Relaxed surfaces of RuGe15Be8Zn8N32 (P-4)

Miller indices refer to the conventional cell with roughly a = 8.8 Å, c = 8.7 Å. A slab's termination, or an adsorbate's site, needn't be the most stable one. Unless it was free, the lattice is the bulk crystal's, which may come from another functional.

A (110) slab (16 Be, 30 Ge, 64 N, 2 Ru and 16 Zn atoms), relaxed in r2SCAN with the first 64 atoms held:
128
Lattice="8.66 0 0 0 12.3274 0 0 0 25.3459" pbc="T T F"
N 7.625 6.258 10.219
N 7.655 0.087 10.302
Zn 2.169 1.539 10.339
Ge 6.495 1.539 10.335
N 3.349 3.155 10.282
Ge 2.183 4.602 10.325
Zn 6.498 4.626 10.345
Zn 2.162 7.697 10.341
Ge 6.477 7.717 10.317
N 3.322 9.329 10.3
Ge 2.165 10.784 10.34
Zn 6.491 10.788 10.339
N 7.654 2.991 10.38
N 3.325 6.071 10.38
N 7.653 9.161 10.379
N 3.326 12.237 10.383
N 5.334 1.495 11.788
N 1.035 4.504 11.785
N 5.335 7.662 11.785
N 1.004 10.751 11.792
Ge 0 0 11.878
Be 4.33 0 11.878
Ge 4.333 3.079 11.876
Be 8.657 3.059 11.877
Ru 0 6.164 11.878
Be 4.33 6.164 11.878
Ge 4.333 9.248 11.881
Be 8.657 9.269 11.879
N 1.004 1.577 11.965
N 5.335 4.665 11.971
N 1.035 7.823 11.972
N 5.334 10.832 11.969
N 3.326 0.09 13.374
Ge 2.165 1.543 13.417
Zn 6.491 1.539 13.418
N 7.653 3.167 13.378
Zn 2.162 4.63 13.416
Ge 6.477 4.61 13.44
N 3.325 6.257 13.377
Ge 2.183 7.725 13.432
Zn 6.498 7.701 13.412
N 7.654 9.337 13.377
Zn 2.169 10.788 13.417
Ge 6.495 10.789 13.422
N 3.322 2.998 13.456
N 7.625 6.07 13.538
N 3.349 9.172 13.475
N 7.655 12.241 13.455
Be 0.003 0.001 14.937
N 1.006 1.499 14.869
N 5.311 4.567 14.887
N 1.007 7.663 14.875
N 5.338 10.749 14.877
Ge 4.327 0.002 14.958
N 5.311 1.597 15.034
Ge 0.001 3.082 14.96
Be 4.315 3.082 14.96
Be 0.003 6.163 14.983
Ge 4.327 6.162 14.963
N 5.338 7.742 15.044
Ge -0.001 9.246 14.96
Be 4.345 9.246 14.96
N 1.007 10.828 15.045
N 1.006 4.665 15.051
N 3.292 0.08 7.271
N 3.36 3.041 7.287
N 7.626 3.163 7.271
Zn 2.32 4.607 7.348
N 7.684 6.126 7.263
N 3.292 6.244 7.264
Zn 6.642 7.692 7.348
N 3.35 9.213 7.282
N 7.624 9.324 7.271
N 7.691 12.286 7.293
Zn 6.653 1.526 7.354
Zn 2.308 10.778 7.355
Ge 2.404 1.606 7.48
Ge 6.736 4.687 7.479
Ge 2.404 7.772 7.473
Ge 6.735 10.85 7.481
N 5.312 4.576 8.646
N 0.983 7.655 8.641
N 5.309 10.737 8.646
N 0.982 1.493 8.65
Be 4.348 3.075 8.722
Be 0.015 6.164 8.697
Be 4.333 9.248 8.715
Be 0.01 12.325 8.731
Ge 4.339 0.001 8.789
Ge 0.011 3.085 8.791
Ge 4.336 6.167 8.784
N 5.308 7.761 8.849
Ge 0.011 9.246 8.79
N 5.331 1.581 8.863
N 1 4.667 8.863
N 0.996 10.83 8.872
N 7.641 0.084 16.397
N 3.289 9.308 16.434
Ge 6.485 1.508 16.534
N 7.621 3.004 16.522
N 3.265 3.133 16.455
Ge 2.164 4.612 16.537
N 3.303 6.082 16.545
N 7.605 6.221 16.464
Ge 6.488 7.698 16.533
N 7.633 9.163 16.537
Ge 2.163 10.791 16.524
N 3.32 12.242 16.546
Zn 2.134 1.495 16.564
Zn 6.457 4.621 16.609
Zn 2.15 7.706 16.614
Zn 6.499 10.818 16.641
Be 0.107 3.135 17.748
Ge 4.532 3.139 17.821
Be 4.507 6.132 17.788
Ge 0.194 6.223 17.839
Be 0.148 9.158 17.782
Ge 4.536 9.308 17.816
Be 4.522 12.292 17.785
N 0.946 10.668 17.925
Ru 0.178 0.029 17.994
N 5.284 1.493 17.963
N 0.951 4.571 17.966
N 5.294 7.653 17.959
N 0.807 1.649 18.1
N 5.216 4.711 18.21
N 0.896 7.781 18.222
N 5.219 10.872 18.219

A (101) slab (16 Be, 30 Ge, 64 N, 2 Ru and 16 Zn atoms), relaxed in r2SCAN with the first 64 atoms held:
128
Lattice="8.7168 0 0 0 12.2873 0 0 0 25.386" pbc="T T F"
N 1.059 4.557 10.304
N 5.412 4.554 10.305
Ge 0 3.011 10.421
Ge 4.358 3.012 10.421
Ge 4.362 6.084 10.421
Ge 8.711 6.079 10.45
Be 4.358 9.145 10.41
Be 0 9.155 10.421
N 1.125 10.568 10.433
N 5.461 10.554 10.413
Zn 0.003 12.224 10.429
Zn 4.359 12.226 10.417
N 1.184 1.554 10.451
N 5.535 1.556 10.451
N 0.994 7.649 10.502
N 5.363 7.649 10.497
N 3.256 9.138 11.82
N 7.591 9.158 11.834
Be 2.195 1.476 11.943
Be 6.521 1.479 11.948
Ge 2.203 10.665 11.949
Ge 6.514 10.673 11.94
N 3.305 2.885 11.963
N 7.658 2.885 11.966
Zn 2.182 4.54 11.96
Zn 6.535 4.54 11.959
N 3.365 6.151 11.99
N 7.719 6.154 12.02
Ge 2.183 7.607 11.955
Ge 6.537 7.609 11.962
N 3.179 12.249 12.032
N 7.477 12.263 11.978
N 1.107 1.529 13.353
N 5.413 1.469 13.372
Ge 0.006 3.02 13.489
Ge 4.355 2.992 13.493
Be 0 6.074 13.503
Be 4.358 6.063 13.493
N 1.122 7.486 13.5
N 5.48 7.475 13.505
Zn 4.358 9.131 13.492
Zn 8.714 9.143 13.49
N 1.24 10.692 13.539
N 5.537 10.746 13.525
Ru 0 12.207 13.493
Ge 4.358 12.207 13.493
N 0.998 4.59 13.574
N 5.352 4.56 13.571
N 3.237 6.066 14.905
N 7.594 6.061 14.915
Zn 2.171 1.441 15.028
Zn 6.545 1.445 15.024
Ge 2.18 4.522 15.029
Ge 6.534 4.515 15.026
Ge 2.179 7.591 15.026
Ge 6.538 7.587 15.031
Be 6.522 10.647 15.039
Be 2.196 10.652 15.042
N 3.304 12.076 15.041
N 3.354 3.057 15.059
N 7.723 3.062 15.059
N 3.182 9.155 15.109
N 7.533 9.154 15.107
N 7.61 12.057 15.101
N 0.869 7.708 7.201
N 5.275 7.661 7.163
N 5.628 4.636 7.314
N 5.366 1.305 7.422
N 1.006 1.386 7.406
Zn 4.598 3.024 7.424
Ru 0.154 6.054 7.383
Ge 0.035 9.322 7.393
N 1.012 10.827 7.424
N 5.372 10.759 7.436
Zn 0.08 3.022 7.453
N 1.166 4.682 7.537
Ge 4.612 6.019 7.547
Ge 4.518 9.21 7.587
Be 0.199 0.013 7.652
Be 4.544 12.247 7.664
Ge 2.15 1.521 8.79
Ge 6.492 1.496 8.804
Zn 2.123 7.586 8.848
N 3.22 12.247 8.753
N 7.595 12.254 8.761
N 3.187 3.076 8.941
Be 2.267 4.526 8.94
Be 6.539 4.536 8.852
N 7.616 5.949 8.917
N 3.288 5.981 8.875
Zn 6.57 7.624 8.858
N 3.272 9.221 8.9
N 7.686 9.25 8.917
Ge 2.163 10.737 8.866
Ge 6.553 10.737 8.881
N 7.502 3.073 8.959
N 5.404 10.646 16.507
N 1.049 10.651 16.508
Be 0.035 2.991 16.554
Be 4.393 2.992 16.555
N 1.093 4.352 16.57
N 5.45 4.353 16.569
N 1.171 7.631 16.594
N 5.531 7.628 16.599
Ge 4.349 12.138 16.597
Ge 8.695 12.132 16.634
N 0.933 1.481 16.677
N 5.296 1.488 16.673
Zn 4.348 6.053 16.685
Zn 8.707 6.053 16.688
Ge 4.338 9.08 16.656
Ge 8.695 9.085 16.65
Ge 2.366 1.497 17.821
Ge 6.72 1.498 17.829
Ge 2.359 4.558 17.912
Ge 6.718 4.559 17.911
Be 2.399 7.571 17.868
Be 6.761 7.571 17.871
N 3.291 3.007 18.039
N 7.649 3.008 18.038
Zn 2.357 10.503 18.029
Zn 6.709 10.504 18.035
N 3.314 8.889 18.119
N 7.673 8.892 18.116
N 3.235 12.259 18.087
N 7.583 12.262 18.134
N 3.047 6.103 18.242
N 7.406 6.103 18.247

A (111) slab (24 Be, 45 Ge, 96 N, 3 Ru and 24 Zn atoms), relaxed in r2SCAN with the first 64 atoms held:
192
Lattice="12.2873 0 0 6.1035 10.6642 0 0 0 27.7526" pbc="T T F"
Ge 7.718 9.805 12.232
Be 16.912 9.806 12.241
Be 3.132 1.816 12.259
Ge 6.208 1.795 12.279
Ge 9.276 1.816 12.258
Zn 12.351 1.814 12.267
Zn 4.662 4.476 12.254
Be 7.739 4.489 12.279
Ge 10.799 4.484 12.256
Ge 13.869 4.482 12.259
Ge 6.183 7.148 12.259
Zn 9.26 7.149 12.258
Be 12.327 7.148 12.259
Ge 15.399 7.145 12.257
Ge 10.782 9.811 12.262
Zn 13.851 9.811 12.259
N 3.129 0.082 12.765
N 7.73 2.749 12.773
N 12.325 5.418 12.767
N 4.635 8.08 12.768
N 6.128 10.57 12.817
N 9.403 0.061 12.911
N 4.639 2.582 12.897
N 1.719 2.729 12.917
N 9.236 5.256 12.902
N 6.314 5.394 12.916
N 13.83 7.915 12.895
N 10.915 8.058 12.914
N 6.133 0.079 12.991
N 10.733 2.767 12.965
N 15.333 5.425 12.96
N 7.644 8.093 12.964
Ru 0.08 0.047 14.769
Zn 3.144 0.046 14.765
Be 6.213 0.04 14.778
Ge 9.267 0.054 14.769
Ge 1.623 2.737 14.776
Ge 4.681 2.717 14.77
Zn 7.747 2.713 14.773
Be 10.812 2.733 14.767
Be 3.143 5.385 14.761
Ge 6.204 5.381 14.771
Ge 9.276 5.379 14.769
Zn 12.348 5.381 14.766
Be 7.744 8.026 14.769
Ge 10.804 8.043 14.771
Ge 13.875 8.043 14.765
Zn 4.658 8.054 14.77
N 10.758 1.032 15.293
N 3.149 3.672 15.278
N 7.733 6.307 15.281
N 12.33 8.974 15.286
N 7.697 0.816 15.411
N 4.801 0.96 15.422
N 12.326 3.487 15.407
N 9.402 3.629 15.422
N 4.639 6.156 15.41
N 14.02 6.284 15.398
N 9.237 8.813 15.407
N 6.334 8.879 15.446
N 1.595 1.034 15.521
N 6.136 3.663 15.48
N 10.731 6.323 15.471
N 15.329 8.996 15.477
Ge 10.778 2.666 6.832
Ge 3.205 5.258 6.821
Ge 7.873 7.979 6.844
Ge 3.049 0.003 6.863
Ge 6.225 0.074 6.873
Ge 7.654 2.647 6.949
Zn 1.569 2.63 7.424
Zn 6.216 5.316 7.434
Zn 9.184 0.078 7.474
Ge 4.635 8.023 7.539
Zn 10.728 8.091 7.476
Be 0.034 0.015 7.59
N 4.596 0.953 7.639
Be 4.626 2.59 7.582
N 9.225 3.609 7.643
Be 9.234 5.247 7.628
Ge 12.319 5.349 7.576
N 13.839 6.297 7.606
Be 13.811 7.978 7.605
N 6.126 8.985 7.597
N 6.089 3.428 7.792
N 3.233 3.566 7.844
N 1.494 0.764 7.888
N 10.913 0.896 7.852
N 12.249 3.613 7.908
N 10.71 6.129 7.895
N 7.872 6.213 7.876
N 4.571 6.279 7.898
N 15.295 8.784 7.878
N 12.451 8.87 7.875
N 9.116 8.993 7.938
N 7.601 1.007 7.976
Zn 4.656 0.892 9.617
Zn 9.24 3.551 9.645
Ge 1.617 0.927 9.743
Be 7.725 0.934 9.704
Ge 10.804 0.961 9.723
Ge 3.101 3.602 9.724
Zn 13.876 6.243 9.742
Ge 7.73 6.272 9.735
Zn 6.204 8.913 9.709
Ge 12.301 8.949 9.728
Be 9.223 8.963 9.677
Ru 6.21 3.535 9.753
Be 12.315 3.571 9.795
Be 4.647 6.249 9.782
Ge 10.772 6.279 9.845
Ge 15.373 8.953 9.829
N 12.333 1.869 10.257
N 4.597 4.571 10.25
N 9.239 7.225 10.257
N 13.833 9.86 10.26
N 6.33 1.74 10.413
N 9.238 1.697 10.375
N 3.063 1.879 10.446
N 13.808 4.364 10.365
N 10.901 4.498 10.385
N 6.142 7.033 10.36
N 15.51 7.172 10.375
N 10.742 9.706 10.372
N 7.82 9.83 10.369
N 16.859 9.875 10.432
N 7.706 4.564 10.49
N 12.26 7.209 10.455
Ge 4.68 0.944 17.306
Ge 7.752 0.929 17.293
Zn 3.207 3.591 17.326
Be 6.237 3.633 17.317
Ge 9.277 3.619 17.304
Ge 12.36 3.569 17.305
Zn 7.765 6.248 17.323
Be 10.783 6.249 17.291
Ge 13.953 6.243 17.276
Ge 4.689 6.257 17.303
Ge 9.263 8.937 17.302
Be 15.457 8.946 17.342
Zn 12.398 8.971 17.302
Be 1.657 0.934 17.409
Zn 10.86 0.928 17.388
Ge 6.213 8.945 17.398
N 6.212 1.875 17.803
N 9.224 1.868 17.828
N 10.828 4.528 17.819
N 15.433 7.202 17.809
N 7.747 9.872 17.803
N 3.125 1.702 17.912
N 12.534 1.835 17.929
N 7.715 4.369 17.912
N 4.854 4.523 17.913
N 13.824 4.53 17.942
N 12.342 7.035 17.878
N 6.155 7.198 17.867
N 9.45 7.189 17.926
N 16.922 9.701 17.945
N 14.06 9.85 17.934
N 10.75 9.858 17.914
Be 14.089 4.347 19.748
Be 10.891 9.956 19.714
Ge 4.771 4.494 19.846
Ge 9.202 7.088 19.809
Ru 12.403 7.142 19.808
Ge 13.966 9.95 19.843
Ge 3.216 1.84 19.882
Zn 6.334 1.831 19.946
Ge 12.464 1.81 19.882
Ge 7.783 4.467 19.867
Ge 17.02 9.808 19.923
Zn 10.832 4.391 19.971
Zn 15.618 7.079 20.002
N 3.128 5.214 20.149
N 10.886 8.005 20.128
N 8.056 2.666 20.22
N 12.532 5.493 20.248
N 13.865 8.048 20.219
N 12.333 10.594 20.16
N 3.427 0.066 20.288
Be 9.452 1.736 20.299
N 10.877 2.542 20.327
N 1.682 2.761 20.273
Be 6.32 7.067 20.322
N 4.932 8.029 20.331
N 9.391 0.043 20.427
N 0.118 0.072 20.402
N 4.708 2.757 20.351
N 6.275 5.378 20.373
N 9.267 5.396 20.375
N 7.738 7.898 20.424
Zn 7.88 9.781 20.376

A (111) slab (24 Be, 45 Ge, 96 N, 3 Ru and 24 Zn atoms), relaxed in r2SCAN with the first 64 atoms held:
192
Lattice="12.2873 0 0 6.1035 10.6642 0 0 0 27.7526" pbc="T T F"
Ge 7.718 9.805 12.232
Be 16.912 9.806 12.241
Be 3.132 1.816 12.259
Ge 6.208 1.795 12.279
Ge 9.276 1.816 12.258
Zn 12.351 1.814 12.267
Zn 4.662 4.476 12.254
Be 7.739 4.489 12.279
Ge 10.799 4.484 12.256
Ge 13.869 4.482 12.259
Ge 6.183 7.148 12.259
Zn 9.26 7.149 12.258
Be 12.327 7.148 12.259
Ge 15.399 7.145 12.257
Ge 10.782 9.811 12.262
Zn 13.851 9.811 12.259
N 3.129 0.082 12.765
N 7.73 2.749 12.773
N 12.325 5.418 12.767
N 4.635 8.08 12.768
N 6.128 10.57 12.817
N 9.403 0.061 12.911
N 4.639 2.582 12.897
N 1.719 2.729 12.917
N 9.236 5.256 12.902
N 6.314 5.394 12.916
N 13.83 7.915 12.895
N 10.915 8.058 12.914
N 6.133 0.079 12.991
N 10.733 2.767 12.965
N 15.333 5.425 12.96
N 7.644 8.093 12.964
Ru 0.08 0.047 14.769
Zn 3.144 0.046 14.765
Be 6.213 0.04 14.778
Ge 9.267 0.054 14.769
Ge 1.623 2.737 14.776
Ge 4.681 2.717 14.77
Zn 7.747 2.713 14.773
Be 10.812 2.733 14.767
Be 3.143 5.385 14.761
Ge 6.204 5.381 14.771
Ge 9.276 5.379 14.769
Zn 12.348 5.381 14.766
Be 7.744 8.026 14.769
Ge 10.804 8.043 14.771
Ge 13.875 8.043 14.765
Zn 4.658 8.054 14.77
N 10.758 1.032 15.293
N 3.149 3.672 15.278
N 7.733 6.307 15.281
N 12.33 8.974 15.286
N 7.697 0.816 15.411
N 4.801 0.96 15.422
N 12.326 3.487 15.407
N 9.402 3.629 15.422
N 4.639 6.156 15.41
N 14.02 6.284 15.398
N 9.237 8.813 15.407
N 6.334 8.879 15.446
N 1.595 1.034 15.521
N 6.136 3.663 15.48
N 10.731 6.323 15.471
N 15.329 8.996 15.477
Ge 10.78 2.666 6.833
Ge 3.205 5.259 6.821
Ge 7.873 7.979 6.844
Ge 3.049 0.003 6.867
Ge 6.226 0.074 6.873
Ge 7.654 2.648 6.95
Zn 1.569 2.631 7.424
Zn 6.216 5.315 7.434
Zn 9.184 0.077 7.474
Ge 4.635 8.023 7.539
Zn 10.729 8.09 7.475
Be 0.034 0.015 7.589
N 4.596 0.952 7.638
Be 4.626 2.59 7.581
N 9.225 3.609 7.642
Be 9.234 5.247 7.628
Ge 12.319 5.349 7.576
N 13.839 6.297 7.605
Be 13.811 7.978 7.604
N 6.127 8.985 7.596
N 6.089 3.428 7.791
N 3.233 3.565 7.844
N 1.495 0.764 7.887
N 10.913 0.896 7.852
N 12.25 3.613 7.91
N 10.71 6.129 7.893
N 7.872 6.213 7.875
N 4.572 6.279 7.897
N 15.295 8.784 7.877
N 12.452 8.871 7.874
N 9.116 8.993 7.937
N 7.601 1.007 7.975
Zn 4.656 0.893 9.618
Zn 9.24 3.552 9.645
Ge 1.617 0.927 9.744
Be 7.725 0.935 9.704
Ge 10.804 0.961 9.723
Ge 3.101 3.602 9.724
Zn 13.877 6.243 9.743
Ge 7.73 6.273 9.735
Zn 6.204 8.914 9.71
Be 9.224 8.963 9.677
Ge 12.301 8.95 9.727
Ru 6.211 3.536 9.753
Be 12.315 3.571 9.794
Be 4.647 6.249 9.782
Ge 10.772 6.279 9.845
Ge 15.374 8.953 9.828
N 4.596 4.571 10.25
N 12.334 1.869 10.255
N 9.239 7.225 10.256
N 13.833 9.86 10.259
N 6.33 1.741 10.412
N 9.238 1.697 10.374
N 3.063 1.879 10.445
N 13.808 4.364 10.364
N 10.902 4.498 10.384
N 6.142 7.033 10.359
N 15.51 7.172 10.375
N 10.742 9.706 10.371
N 7.821 9.83 10.368
N 16.859 9.875 10.431
N 7.707 4.564 10.489
N 12.26 7.209 10.453
Ge 4.682 0.949 17.309
Ge 7.752 0.934 17.295
Zn 3.2 3.591 17.324
Be 6.236 3.626 17.32
Ge 9.276 3.616 17.306
Ge 12.355 3.569 17.304
Zn 7.767 6.248 17.319
Be 10.782 6.249 17.289
Ge 13.947 6.241 17.276
Ge 4.694 6.251 17.303
Ge 9.263 8.937 17.302
Zn 12.396 8.974 17.302
Be 15.454 8.953 17.341
Be 1.653 0.938 17.401
Zn 10.86 0.924 17.38
Ge 6.207 8.939 17.395
N 6.213 1.876 17.803
N 9.228 1.868 17.831
N 10.825 4.531 17.815
N 15.434 7.198 17.812
N 7.742 9.871 17.805
N 3.121 1.704 17.908
N 12.53 1.836 17.926
N 7.713 4.369 17.909
N 4.85 4.518 17.912
N 13.819 4.53 17.941
N 12.339 7.037 17.876
N 6.157 7.193 17.88
N 9.451 7.189 17.921
N 16.917 9.699 17.941
N 10.748 9.862 17.919
N 14.057 9.85 17.931
Be 14.076 4.355 19.749
Be 10.887 9.956 19.737
Ge 4.753 4.49 19.845
Ge 9.197 7.089 19.806
Ru 12.395 7.145 19.807
Ge 13.955 9.959 19.84
Ge 3.203 1.842 19.879
Ge 12.448 1.813 19.876
Ge 7.774 4.471 19.865
Ge 17.002 9.822 19.926
Zn 6.32 1.831 19.973
Zn 10.821 4.403 19.971
Zn 15.608 7.083 19.973
N 10.878 8.009 20.131
N 8.033 2.678 20.232
N 3.115 5.219 20.151
N 12.524 5.495 20.246
Be 6.294 7.089 20.234
N 13.854 8.053 20.214
N 12.327 10.592 20.18
N 3.411 0.066 20.274
Be 9.43 1.752 20.267
N 10.862 2.553 20.307
N 1.668 2.764 20.264
N 6.258 5.393 20.345
N 4.907 8.045 20.326
Zn 7.859 9.791 20.308
N 0.101 0.081 20.399
N 9.375 0.06 20.418
N 4.689 2.758 20.36
N 9.254 5.402 20.38
N 7.719 7.909 20.367

A (121) slab (24 Be, 45 Ge, 96 N, 3 Ru and 24 Zn atoms), relaxed in r2SCAN with the first 80 atoms held:
192
Lattice="12.2873 0 0 -0.0803 15.0649 0 0 0 25.2662" pbc="T T F"
N 7.618 0.647 10.765
N 1.38 8.155 10.822
N 1.433 0.478 10.941
N 10.824 0.611 10.883
Zn 1.483 2.48 10.91
Be 4.547 2.501 10.909
Ge 7.646 2.501 10.899
Ge 10.704 2.484 10.912
N 7.566 8.01 10.947
N 4.651 8.139 10.881
Ge 1.454 10.013 10.942
Ge 4.517 10.009 10.911
Zn 7.586 10.01 10.914
Be 10.648 10.011 10.933
N 4.494 0.721 10.98
N 10.658 8.208 11.012
N 9.069 5.641 11.715
N 2.881 13.18 11.707
N 2.972 5.501 11.826
N 0.05 5.626 11.767
Zn 2.996 7.5 11.803
Be 6.063 7.499 11.802
Ge 9.135 7.497 11.805
Ge 12.207 7.499 11.802
N 9.076 13.03 11.834
N 6.173 13.08 11.775
Ge 2.922 15.039 11.8
Ru 6.023 15.032 11.802
Zn 9.087 15.033 11.806
Be 12.156 15.023 11.796
N 6.061 5.699 11.9
N 12.169 13.222 11.895
N 4.469 3.133 12.597
N 10.57 10.661 12.603
N 10.662 2.982 12.723
N 7.742 3.114 12.655
Be 1.475 4.985 12.67
Ge 4.535 4.988 12.693
Ge 7.605 4.986 12.691
Zn 10.685 4.982 12.697
N 4.478 10.524 12.716
N 1.572 10.649 12.685
Ge 1.428 12.519 12.695
Zn 4.497 12.526 12.687
Be 7.583 12.501 12.698
Ge 10.644 12.517 12.69
N 1.466 3.18 12.784
N 7.573 10.709 12.788
N 3.139 0.6 13.549
N 12.156 0.591 13.468
N 9.241 8.138 13.547
N 5.975 8.15 13.482
Ge 12.231 2.445 13.568
Ge 3.012 2.473 13.58
Zn 6.087 2.468 13.573
Be 9.155 2.472 13.58
N 12.165 8.008 13.609
Be 2.982 10.013 13.586
Ge 6.043 10.007 13.577
Ge 9.115 10.005 13.58
Zn 12.188 10.009 13.582
N 6.048 0.485 13.69
N 9.152 0.669 13.68
N 2.988 8.226 13.669
N 1.435 5.658 14.319
N 4.641 5.621 14.437
N 10.755 13.149 14.436
N 7.484 13.166 14.377
N 7.536 5.489 14.496
N 10.598 5.732 14.535
Ge 1.462 7.512 14.454
Ge 4.52 7.495 14.467
Zn 7.587 7.491 14.465
Be 10.651 7.512 14.464
N 1.382 13.021 14.502
Zn 1.403 15.02 14.469
Be 4.464 15.021 14.487
Ge 7.557 15.024 14.497
Ge 10.621 15.02 14.466
N 4.474 13.219 14.566
N 7.617 3.322 7.34
Ge 8.304 5.012 7.398
N 4.65 3.195 7.472
N 10.602 10.757 7.491
N 7.448 10.698 7.643
N 1.242 10.83 7.592
Be 10.652 12.279 7.848
Be 4.623 4.683 7.907
N 9.199 0.457 8.24
N 6.345 0.626 8.157
N 2.932 0.677 8.156
Zn 9.006 2.302 8.188
Ge 6.246 2.432 8.18
N 9.07 8.233 8.237
Ru 12.174 10.017 8.215
N 2.981 8.054 8.308
Zn 2.807 9.904 8.33
Ge 9.004 10.028 8.253
N 12.28 0.646 8.353
Ge 3.371 2.342 8.396
N 0.122 8.31 8.397
N 6.103 8.255 8.35
Be 6.344 9.891 8.513
Zn 4.617 14.792 8.462
Be 7.649 14.862 8.586
Be 0.008 2.116 8.779
Be 1.634 7.425 9.023
Zn 10.644 7.448 9.008
Ge 4.544 7.599 9.034
N 4.477 5.69 9.077
N 7.784 5.676 9.098
Ge 7.619 7.526 9.087
N 1.613 13.15 9.149
N 7.574 13.177 9.15
N 10.564 13.184 9.1
Ge 1.453 14.934 9.067
Ge 10.612 15.059 9.058
N 10.606 5.55 9.248
N 1.475 5.707 9.167
N 4.425 13.089 9.229
Ge 5.995 12.535 9.847
N 12.157 3.169 9.924
Ge 12.203 5.089 9.911
Be 2.992 12.564 9.909
N 3.121 3.169 10.009
Zn 6.171 4.995 10.013
Be 9.218 5.03 10.022
Ge 2.945 5.055 10.002
N 5.948 10.674 9.96
N 9.276 10.671 10.034
Ge 9.045 12.509 10.032
Zn 0.003 12.569 9.99
N 6.065 2.998 10.063
N 9.19 3.192 10.095
N 12.144 10.543 10.103
N 2.974 10.738 10.124
N 9.078 3.128 15.235
N 2.898 10.663 15.258
Ge 2.958 12.502 15.35
Be 12.169 12.501 15.316
N 0.091 2.977 15.368
N 2.962 2.954 15.369
Zn 2.923 4.989 15.449
Be 6.057 4.984 15.362
Ge 9.111 4.978 15.358
N 9.045 10.517 15.372
N 6.165 10.643 15.361
Ge 6.046 12.524 15.392
Zn 9.061 12.522 15.37
N 6.056 3.141 15.471
Ru 12.241 4.935 15.503
N 12.133 10.705 15.46
Be 7.586 9.894 15.923
Be 1.537 2.316 15.956
Zn 10.627 2.4 16.133
Zn 4.488 9.92 16.077
N 10.588 8.188 16.235
N 10.651 0.457 16.279
N 4.492 0.611 16.251
N 7.745 0.576 16.255
Ge 7.639 2.484 16.348
N 4.461 8.018 16.269
N 1.558 8.181 16.268
Ge 10.608 10.058 16.329
Ge 4.526 2.516 16.36
N 7.493 8.333 16.448
Ge 1.439 10.103 16.392
N 1.419 0.742 16.47
Be 3.002 7.388 16.813
Ge 9.014 7.45 16.798
Ge 2.862 14.935 16.848
Be 9.097 14.964 16.831
Zn 12.225 7.38 16.948
Zn 6.016 14.873 17.024
N 12.011 5.456 17.073
N 5.96 5.642 17.101
N 9.041 5.711 17.082
N 2.891 13.176 17.1
N 12.086 13.173 17.091
N 6.162 12.944 17.167
N 2.902 5.874 17.3
N 9.043 13.401 17.387
Ge 12.104 0.064 17.559
Ge 5.887 7.561 17.551
Ge 4.34 4.921 17.7
Zn 1.35 12.138 17.71
Ge 10.552 12.441 17.712
Zn 7.5 4.705 17.889
N 4.275 3.174 18.003
N 10.35 10.722 17.993
N 7.944 2.898 18.052
Ge 7.504 12.637 18.367
